Relaxed structures from a DFT study of randomly placed Cl atoms on N sites in ZrN (Fm-3m); 12.0 per 100 lattice sites, or 24% of the N sites

They can include metastable forms, forms that only their symmetry keeps from distorting, and reference structures, such as a clean host or a free molecule. Many lattices were held, and may come from another functional. Learned potentials proposed many of the starting structures, and made any amorphous part.

A periodic cell (25 Cl, 79 N and 104 Zr atoms), relaxed in PBEsol with the lattice free:
208
Lattice="7.1796 -9.4111 7.1182 -11.8037 -7.0426 -0.1413 4.6371 -7.1379 -11.8207" pbc="T T T"
N -4.886 -16.575 -9.671
Zr -2.691 -11.61 -9.657
Cl -2.25 -14.208 -9.568
N -4.777 -11.887 -9.607
Cl -0.093 -11.802 -9.647
N -2.327 -9.433 -9.591
Zr -6.868 -12.13 -9.524
N 2.36 -9.592 -9.484
Zr 4.726 -9.519 -9.462
N 4.647 -7.267 -9.471
Zr 2.554 -11.904 -9.414
Zr -4.92 -14.262 -9.269
Zr 0.045 -9.253 -9.249
Zr 2.375 -7.364 -9.159
Zr 0.455 -14.179 -9.044
Cl -2.262 -16.402 -7.459
Zr -2.42 -19.004 -7.369
Zr -2.405 -9.498 -7.356
Zr -4.906 -16.561 -7.256
N -7.091 -11.843 -7.324
N 7.046 -11.874 -7.211
Zr -4.723 -11.795 -7.187
N -2.341 -11.74 -7.217
N -0.009 -9.486 -7.178
Zr 2.385 -9.548 -7.24
Zr 4.704 -7.189 -7.219
Zr 0.339 -16.555 -7.108
N 2.514 -16.543 -7.113
N -4.725 -14.17 -7.086
Zr 2.473 -14.193 -7.051
N 4.743 -14.198 -7.131
Zr 7.023 -14.177 -7.135
N 2.426 -11.865 -7.096
Zr 4.71 -11.859 -7.101
N -4.596 -9.482 -7.132
N 4.68 -9.543 -7.077
Zr -0.042 -7.146 -7.131
N 0.027 -14.173 -7
Zr 0.073 -11.812 -7.014
Zr -2.395 -13.879 -6.938
N 2.373 -7.227 -6.916
Zr 2.356 -4.998 -6.934
Zr -0.029 -19.055 -5.206
N -2.376 -18.814 -5.185
Zr -7.102 -11.568 -5.178
Zr 0.053 -9.541 -5.093
Zr 0.119 -4.957 -5.11
Zr -2.67 -16.515 -4.958
Zr 9.405 -14.022 -5.046
Zr 7.051 -11.864 -5.009
Zr -0.063 -23.472 -4.88
N -0.022 -21.204 -4.862
Zr 2.327 -21.004 -4.891
Zr 4.551 -18.908 -4.885
N -4.778 -16.488 -4.871
Zr 6.798 -16.298 -4.897
Zr -0.062 -13.933 -4.947
N 2.307 -18.819 -4.838
Zr 2.561 -16.545 -4.779
N 4.68 -16.534 -4.807
Zr 4.71 -14.175 -4.797
Zr -4.55 -14.096 -4.846
N 7.034 -14.113 -4.807
Zr -2.386 -11.963 -4.812
Zr 2.311 -12.026 -4.793
N 4.676 -11.922 -4.848
N -4.752 -11.771 -4.828
N -0.04 -11.77 -4.785
Zr 4.969 -9.741 -4.781
Zr -4.96 -9.454 -4.796
N -7.116 -9.372 -4.753
N -4.785 -7.172 -4.798
N -0.106 -7.197 -4.777
N -2.333 -14.206 -4.719
N 2.308 -14.248 -4.735
Zr -9.296 -9.437 -4.706
Cl -2.394 -9.433 -4.672
Zr -2.365 -6.953 -4.745
N 2.393 -4.688 -4.693
Cl 7.163 -18.827 -4.641
Cl 9.266 -16.628 -4.559
Cl 2.461 -9.392 -4.615
Cl 4.648 -7.109 -4.628
Zr 2.049 -6.882 -4.634
Cl -0.045 -16.55 -4.547
Zr -2.621 -18.776 -3.038
Zr 4.379 -11.843 -2.675
Cl -0.089 -19.008 -2.585
Cl -7.109 -11.839 -2.615
Zr -4.778 -7.076 -2.585
N -7.172 -6.985 -2.612
Cl -0.282 -4.442 -2.59
N 4.719 -14.202 -2.464
N -4.817 -14.086 -2.46
Zr -4.532 -11.763 -2.464
N 2.216 -11.785 -2.513
N -4.825 -9.45 -2.543
N -9.454 -9.364 -2.484
Cl -0.019 -9.381 -2.488
Zr 2.549 -18.878 -2.439
N 2.603 -16.559 -2.372
Zr 4.759 -16.587 -2.433
N 7.148 -16.553 -2.383
Cl -2.11 -16.418 -2.419
Zr -4.841 -16.347 -2.361
Zr 6.913 -14.432 -2.408
Cl -0.075 -14.334 -2.449
Zr 2.53 -14.201 -2.373
Cl 9.522 -14.204 -2.425
Zr -2.592 -13.876 -2.432
Zr -0.033 -11.874 -2.386
N -2.348 -11.632 -2.445
Zr -7.136 -9.178 -2.435
Zr 2.174 -4.808 -2.352
Cl 6.825 -11.859 -2.35
N 4.742 -9.573 -2.344
N -2.429 -7.102 -2.345
N 2.368 -7.136 -2.324
Zr -0.027 -6.905 -2.324
Zr -2.733 -4.851 -2.209
Zr -2.633 -9.351 -2.071
Zr 0.057 -1.961 -2.073
Zr 0.525 -16.664 -1.963
Zr 2.581 -9.426 -2.008
Zr 4.708 -7.341 -2.05
Cl -2.073 -18.839 -0.506
Zr -6.987 -6.97 -0.428
Zr -4.932 -4.733 -0.433
Zr 2.058 -11.876 -0.302
Zr -4.857 -9.675 -0.32
N -7.189 -9.418 -0.274
Zr 4.741 -14.461 -0.221
N 7.138 -14.208 -0.179
Zr -9.506 -9.721 -0.226
N -7.202 -4.662 -0.191
N 4.832 -16.64 -0.064
Zr -4.684 -14.084 -0.113
N -2.352 -14.067 -0.072
N -4.721 -11.848 -0.104
Zr 2.539 -16.556 0.029
N -4.687 -16.336 -0.039
N 2.409 -14.177 -0.049
Zr -7.071 -11.814 0.012
Zr -2.336 -11.763 -0.044
N -0.104 -11.781 -0.027
Cl -9.41 -7.075 -0.02
N 0.124 -7.135 0.034
Zr 2.343 -7.062 -0.006
Zr -2.039 -7.045 -0.019
N 2.392 -4.833 -0.013
Zr -2.081 -2.685 0.017
Zr 0.375 -18.842 0.091
N 0.075 -16.502 0.11
Zr 0.021 -14.115 0.103
Cl 4.736 -11.84 0.085
Zr 7.33 -11.594 0.075
N -2.383 -9.392 0.072
Zr 4.782 -9.235 0.088
N 4.745 -7.036 0.122
N -2.358 -4.828 0.053
Zr 0.068 -4.796 0.094
N 0.07 -2.391 0.103
Zr -2.37 -16.277 0.165
Zr 0.083 -9.466 0.192
N 2.433 -9.476 0.158
Cl -4.605 -7.155 0.241
Zr -7.398 -9.642 1.86
Zr 2.205 -14.401 2.237
N -4.678 -14.077 2.24
N -7.055 -11.811 2.194
Cl 2.45 -11.818 2.201
Cl -4.848 -9.362 2.223
Zr 0.028 -16.494 2.277
N -2.317 -16.413 2.305
Zr -4.698 -16.266 2.255
Zr -2.31 -14.064 2.281
N -0.01 -14.116 2.315
Cl 4.764 -13.836 2.302
Zr -4.632 -11.903 2.257
N -2.354 -11.755 2.282
Zr -0.155 -11.751 2.331
Zr -2.138 -9.398 2.312
N 0.113 -9.416 2.391
Zr 2.444 -9.222 2.4
N 4.779 -9.214 2.408
N -2.075 -7.086 2.385
Zr 0.086 -7.084 2.383
N 2.423 -7.036 2.356
Zr 4.749 -7.027 2.358
N 0.117 -4.771 2.38
Zr 2.376 -4.756 2.355
Cl 7.155 -11.851 2.5
Zr 4.787 -11.341 2.913
Zr -2.332 -16.398 4.433
N 2.268 -14.085 4.465
N -4.671 -11.748 4.467
N -4.663 -16.264 4.598
Zr -4.601 -14.089 4.573
N -2.309 -14.084 4.616
Zr 0.009 -14.08 4.604
N 0.014 -11.757 4.632
Zr -2.301 -11.737 4.606
Zr 0.062 -9.428 4.647
N 4.774 -6.982 4.595
Zr 2.396 -11.677 4.711
N 2.377 -9.309 4.7
Zr 4.776 -9.253 4.706
N 4.832 -11.703 5.007

A periodic cell (25 Cl, 79 N and 104 Zr atoms), relaxed in PBEsol with the lattice free:
208
Lattice="-11.7862 0.0204 -6.9666 -4.8722 9.4768 9.5249 4.8086 9.3935 -9.4731" pbc="T T T"
N -7.066 9.339 -14.092
Zr -4.942 8.901 -13.987
N 0.268 9.376 -11.882
Zr -9.277 6.989 -11.675
N -9.207 9.357 -11.685
Zr -7.104 9.389 -11.704
Cl -4.462 9.45 -11.66
Zr -9.312 11.609 -11.69
N -7.003 11.688 -11.704
N -6.988 6.963 -11.596
Zr -1.883 9.096 -11.618
Zr -4.841 11.969 -11.334
Zr -2.225 6.999 -9.657
Zr 0.233 9.366 -9.629
Zr -2.103 11.423 -9.585
N 2.462 9.382 -9.474
Zr -9.515 4.732 -9.373
Cl -6.901 4.67 -9.431
N -9.223 7.092 -9.363
N -4.637 7.124 -9.382
Zr -7.018 7.297 -9.366
N -2.28 9.274 -9.422
Zr -9.273 9.455 -9.289
N -7.052 9.491 -9.327
N -9.359 11.815 -9.344
Zr -7.15 11.781 -9.314
N -7.162 14.144 -9.338
N -4.761 11.851 -9.206
Zr -4.743 9.391 -9.144
Zr -9.438 14.186 -9.143
Zr -9.371 2.647 -7.219
Zr -2.759 9.573 -7.212
Cl -2.235 12.068 -7.219
N -7.019 2.388 -7.115
Zr -2.582 4.54 -7.079
N -4.757 4.763 -7.085
N -11.711 7.045 -7.124
N 2.595 7.009 -7.101
Zr -9.345 7.056 -7.054
N -7.034 7.079 -7.052
Cl -2.162 7.117 -7.134
Zr 2.583 9.336 -7.139
N -9.426 9.424 -7.075
Cl -0.256 9.458 -7.15
N 2.561 11.643 -7.118
N -11.713 2.42 -6.999
N -9.325 4.807 -7.041
Zr -4.819 7.103 -6.999
Zr 0.45 7.132 -6.959
Zr -7.075 9.471 -7.006
Zr -9.479 11.762 -6.965
N -7.148 11.786 -6.978
Zr -4.923 11.836 -6.979
Zr 0.439 11.775 -7.013
Zr -6.988 4.74 -6.868
N -4.91 9.497 -6.89
N -9.505 14.055 -6.944
Zr -7.111 14.12 -6.946
N -4.893 14.196 -6.916
Zr -9.261 16.254 -6.939
N -7.077 16.539 -6.882
Cl -11.812 16.562 -6.86
Zr -2.75 14.452 -6.662
Zr -11.485 6.796 -4.96
Zr -6.72 2.63 -4.941
Zr -7.072 7.094 -4.852
Zr -9.287 9.401 -4.916
N -2.259 4.624 -4.751
Zr 0.452 9.327 -4.788
Zr -2.346 12.104 -4.763
N -4.526 2.486 -4.678
N -11.666 4.594 -4.704
Zr -9.37 4.832 -4.674
N -6.988 4.823 -4.714
Zr -4.637 4.755 -4.684
Zr -2.462 6.763 -4.738
N 0.117 7.041 -4.691
N -9.326 7.073 -4.687
N -9.533 11.739 -4.737
N 0.103 11.847 -4.747
N -11.847 14.13 -4.686
Zr -9.551 14.085 -4.669
Cl -9.312 2.158 -4.622
Zr -11.917 2.344 -4.605
N -4.757 7.123 -4.644
N -7.137 9.435 -4.617
Zr -4.997 9.477 -4.59
Cl -2.296 9.467 -4.58
N -4.807 11.744 -4.583
Zr -7.198 11.791 -4.634
Zr -11.878 11.872 -4.597
N -7.185 14.053 -4.607
N -9.661 16.246 -4.603
Zr -7.443 16.228 -4.57
Cl -4.882 16.587 -4.624
Zr 0.097 4.743 -4.527
Zr -4.829 13.913 -4.549
N -2.562 14.358 -4.491
Cl -11.86 9.251 -4.378
Zr -0.3 14.204 -4.423
Zr -11.89 16.433 -4.276
Cl -7.221 2.13 -2.56
Zr -9.552 11.988 -2.569
Zr -6.99 4.602 -2.549
Zr 0.293 12.028 -2.5
N -2.315 2.377 -2.379
Zr 0.044 2.386 -2.376
Zr -2.323 4.612 -2.368
N -4.647 4.699 -2.412
N 0.016 4.683 -2.353
Zr 0.399 6.886 -2.405
Cl -2.084 7.203 -2.393
Cl -0.248 9.505 -2.395
Zr -11.902 14.083 -2.446
Zr -0.069 16.544 -2.439
Zr -4.582 2.368 -2.337
Zr -11.638 4.517 -2.312
Cl -12.035 7.11 -2.314
Zr -4.582 7.052 -2.283
Cl -9.662 9.38 -2.287
Cl -2.334 11.848 -2.266
Zr -7.167 14.115 -2.254
N -4.799 14.142 -2.323
N -7.11 16.392 -2.341
N -2.387 16.621 -2.258
N -9.369 4.635 -2.193
Zr -9.536 6.731 -2.243
Cl -7.077 7.134 -2.18
N -4.92 9.444 -2.207
Zr -7.034 9.729 -2.202
Zr -4.984 11.804 -2.25
N -11.938 11.891 -2.18
N -7.248 11.881 -2.235
N -9.53 14.126 -2.239
N -14.23 14.192 -2.196
N -0.088 14.232 -2.224
Zr -2.447 14.441 -2.247
Zr -9.546 16.308 -2.22
Zr -4.708 16.494 -2.069
Zr -12.261 9.757 -1.942
Zr -2.819 9.444 -1.798
Zr -4.436 4.663 -0.226
Zr -4.784 14.171 -0.157
N -2.229 4.7 -0.132
Zr 0.044 4.676 -0.115
Zr -0.187 0.279 -0.036
N -4.652 2.32 0.007
Zr -2.344 2.336 -0.036
N -9.565 7.054 0.035
Zr -2.494 7.103 0.037
N -0.101 11.729 -0.046
Cl -9.625 11.853 0.007
Zr -0.118 13.878 0
Cl -7.069 4.74 0.128
Zr -0.059 9.435 0.082
Zr -14.38 9.5 0.093
N -7.219 9.574 0.135
N -14.391 11.878 0.116
N -2.454 14.146 0.09
N -7.027 14.167 0.108
Zr -2.613 16.494 0.088
Zr -9.791 4.793 0.2
N -4.855 7.049 0.168
N -11.927 9.417 0.171
Zr -4.914 9.45 0.166
Zr -12.224 11.629 0.204
Zr -6.958 11.863 0.155
N -4.787 11.853 0.164
Zr -9.222 14.442 0.151
N -4.801 16.481 0.202
Zr -11.969 7.124 0.337
N -14.32 7.153 0.316
Zr -9.502 9.256 0.318
N -2.539 9.453 0.317
Zr -2.531 11.811 0.327
Zr -7.184 7.35 0.398
Zr -2.077 4.448 2.032
Zr -9.608 7.129 2.281
Zr -11.609 9.534 2.298
Cl -4.749 4.855 2.405
Cl -4.881 14.191 2.432
Zr -2.252 14.162 2.4
Zr -5.057 7.411 2.503
Zr -7.235 9.547 2.488
N -4.92 9.54 2.533
Zr -2.679 9.689 2.488
Zr -4.839 11.667 2.496
N -7.172 11.824 2.474
N -2.495 11.882 2.512
Cl -2.349 7.048 2.56
N -7.284 7.256 2.631
Cl -14.219 9.514 2.633
N -9.457 9.503 2.567
Zr -9.531 11.876 2.602
Cl -2.481 4.851 4.603
N -4.924 7.199 4.801
Cl -12.032 9.456 4.846
N -2.656 9.611 4.812
Zr -7.146 11.911 4.8
N -4.848 11.897 4.823
Zr -2.549 11.911 4.791
Zr -7.053 7.237 4.876
N -7.172 9.578 4.854
Zr -4.904 9.579 4.899
Zr -9.337 9.784 4.852
Zr -2.799 7.409 5.098
Zr -7.198 9.486 7.213
N -4.905 9.534 7.217

A periodic cell (25 Cl, 79 N and 104 Zr atoms), relaxed in PBEsol with the lattice free:
208
Lattice="-0.0262 -9.4806 9.4902 -4.7292 9.4201 9.4429 -14.1889 -2.3767 -2.3396" pbc="T T T"
Zr -11.888 -2.382 0.016
Zr -9.567 -0.288 0.028
N -11.9 -0.11 0.035
Zr -4.835 -0.088 0.035
Zr -14.159 -4.738 0.071
N -9.485 -2.488 0.093
N -14.175 -2.417 0.069
N -2.355 -0.038 0.123
Zr -14.206 -0.126 0.304
Zr -7.439 0.318 2.055
N -9.58 -0.023 2.325
N -14.182 -4.728 2.37
N -9.461 -4.681 2.369
Zr -11.863 -4.598 2.358
Zr -4.425 -2.586 2.43
Zr -14.167 -2.42 2.412
N -11.892 -2.374 2.353
Zr -9.697 -2.419 2.366
N -2.255 -2.365 2.429
Cl -7.052 -2.335 2.39
Zr -11.818 -0.071 2.375
Zr -2.184 -0.026 2.355
N -2.36 2.137 2.361
Zr -14.012 2.241 2.399
N -11.818 2.275 2.36
N -14.178 -0.088 2.456
Cl -4.912 -0.086 2.536
Zr -9.564 2.377 2.599
Zr -6.945 2.304 4.388
N -11.851 -4.725 4.633
N -14.117 -2.382 4.615
Cl -7.062 -0.09 4.593
N -4.67 2.248 4.639
Zr -16.626 2.297 4.644
N -9.527 -6.956 4.667
Zr -14.095 -4.764 4.654
Zr -9.67 -4.701 4.667
N -2.307 -4.594 4.664
Zr -0.104 -4.648 4.725
Zr -11.777 -2.365 4.685
N -9.406 -2.391 4.683
N -4.614 -2.352 4.721
N -11.865 -0.053 4.695
Zr -9.657 -0.081 4.697
Zr -14.174 -0.008 4.689
N -2.267 -0.041 4.742
Zr -2.355 2.177 4.728
N -14.203 2.258 4.748
Zr -11.866 2.256 4.71
N -9.502 2.312 4.698
N -11.991 4.553 4.707
Zr -9.719 4.678 4.715
N -14.224 -7.077 4.8
Zr -4.522 -4.635 4.771
Zr -2.297 -2.34 4.784
N -16.44 -0.045 4.768
Zr -14.28 4.409 4.759
Zr -4.812 4.651 4.844
Cl -7.1 -4.848 4.888
Cl -7.277 4.606 4.944
N -16.578 4.765 4.856
Zr -4.458 -0.058 5.048
Zr -11.966 -7.071 5.051
Zr -6.955 -2.447 5.086
Zr -14.025 -2.384 6.761
Zr -9.727 2.355 6.795
Zr -11.876 4.691 6.844
Zr -9.5 -6.955 6.893
Zr -11.79 -4.669 6.855
Zr -2.295 -4.717 6.885
Zr -4.444 2.366 6.879
N -11.752 -2.376 7.027
Zr -9.445 -2.422 6.995
Zr -4.635 -2.426 6.961
N -2.249 -2.344 7.029
Zr -11.821 -0.08 7.021
N -14.053 -0.048 6.988
N -9.407 0 6.953
N -7.154 -7.106 7.124
Zr -4.717 -6.815 7.064
N -9.437 -4.696 7.08
N -14.008 -4.604 7.051
N -16.392 -2.385 7.139
Zr -16.225 -0.289 7.114
Zr -2.286 0.004 7.086
Cl -16.572 2.317 7.099
Zr -13.988 2.33 7.116
N -11.852 2.312 7.068
Cl -7.1 2.366 7.122
N -9.481 4.625 7.126
N -14.206 4.661 7.119
Zr -16.543 4.913 7.097
Zr -9.5 6.825 7.104
Zr -4.737 7.075 7.104
Zr -11.702 -9.527 7.196
Cl -14.319 -9.401 7.168
N -9.563 -9.435 7.231
Zr -7.425 -9.435 7.226
N -2.42 -7.093 7.161
Zr -13.999 -6.783 7.166
N -4.675 -4.665 7.176
N -4.651 0.003 7.194
N -4.778 4.73 7.192
N -11.814 -7.042 7.29
N -7.01 -2.462 7.302
Zr -6.987 -0.302 7.286
Zr -14.203 6.943 7.329
Zr -7.099 -4.691 7.372
Zr -7.05 5.027 7.386
Zr -9.432 -0.266 9.117
Zr -1.967 -2.088 9.166
Zr -14.212 0.17 9.225
Zr -11.813 7.304 9.188
Cl -14.189 -2.503 9.313
N -11.798 -0.063 9.28
N -7.266 -9.347 9.379
N -4.829 -7.227 9.434
Zr -6.928 -7.116 9.39
Cl -11.769 -4.828 9.443
Cl -2.404 -4.637 9.378
N -9.426 -2.402 9.427
Zr -11.599 -2.21 9.424
Zr -4.676 0.112 9.416
Zr -12.054 2.076 9.431
Cl -9.456 2.338 9.441
Cl -4.486 2.588 9.438
Cl -11.798 4.691 9.411
N -14.327 -7.353 9.478
Zr -12.17 -7.42 9.518
Zr -2.719 -7.327 9.519
Cl -9.573 -7.126 9.471
Zr -4.942 -4.977 9.549
Zr -9.264 -4.531 9.464
Zr -16.769 -2.172 9.541
N -7.028 -0.099 9.47
N -16.573 -0.003 9.533
N -14.273 2.386 9.477
N -16.629 4.674 9.459
Zr -14.473 4.67 9.474
Zr -9.21 4.954 9.516
Zr -4.97 5.035 9.526
N -9.491 7.094 9.516
Zr -7.14 7.135 9.505
N -4.744 7.137 9.499
Zr -4.711 9.242 9.541
N -7.103 -4.752 9.564
Zr -7.267 -2.383 9.554
Cl -4.592 -2.414 9.627
Zr -16.64 2.271 9.557
N -7.076 4.711 9.578
Zr -14.246 -5.067 9.72
Zr -6.912 2.223 9.77
Zr -11.751 -0.116 11.52
Zr -6.773 -0.088 11.636
Cl -9.299 0.114 11.633
N -7.235 -7.018 11.657
Zr -2.327 -5.226 11.748
Cl -2.522 -2.493 11.738
Zr -4.801 -6.969 11.845
N -9.527 -4.809 11.828
Zr -7.165 -4.786 11.754
Zr -14.083 -2.793 11.756
N -11.813 -2.557 11.785
N -11.697 2.196 11.751
Zr -13.897 2.557 11.81
N -4.753 4.705 11.83
N -4.777 -4.753 11.884
Zr -9.527 -2.592 11.9
N -16.53 -2.409 11.921
N -7.214 -2.38 11.876
Zr -16.867 -0.281 11.879
Cl -14.301 -0.108 11.88
N -4.673 -0.14 11.87
Zr -11.762 4.43 11.901
N -9.376 4.697 11.859
Zr -7.018 4.696 11.852
N -14.256 -5.001 11.986
Cl -16.42 2.218 12.009
N -7.122 2.316 11.998
Zr -4.79 2.361 12.02
Zr -11.897 -4.863 12.066
Zr -16.585 -4.545 12.178
Zr -9.447 2.567 12.172
Zr -5.047 -2.55 12.264
Cl -12.234 -0.303 13.992
Zr -9.782 -0.12 14.044
Cl -2.407 -4.636 14.055
Zr -11.65 -2.699 14.213
N -9.48 -2.475 14.24
Cl -14.289 -2.341 14.236
Zr -4.619 -0.091 14.244
Cl -7.256 0.064 14.245
Zr -11.813 2.147 14.228
N -4.889 2.319 14.191
Zr -7.121 2.615 14.247
Zr -7.181 -2.46 14.267
Zr -16.884 -2.336 14.314
N -16.767 -0.004 14.282
N -9.459 2.37 14.297
N -4.76 -2.416 14.391
Zr -14.585 0.318 14.461
Zr -4.83 2.406 16.344
N -11.884 -2.43 16.481
Cl -9.467 -0.024 16.484
N -16.587 -2.374 16.6
N -7.138 -2.266 16.669
N -4.805 0.02 16.67
Zr -6.894 -0.047 16.882
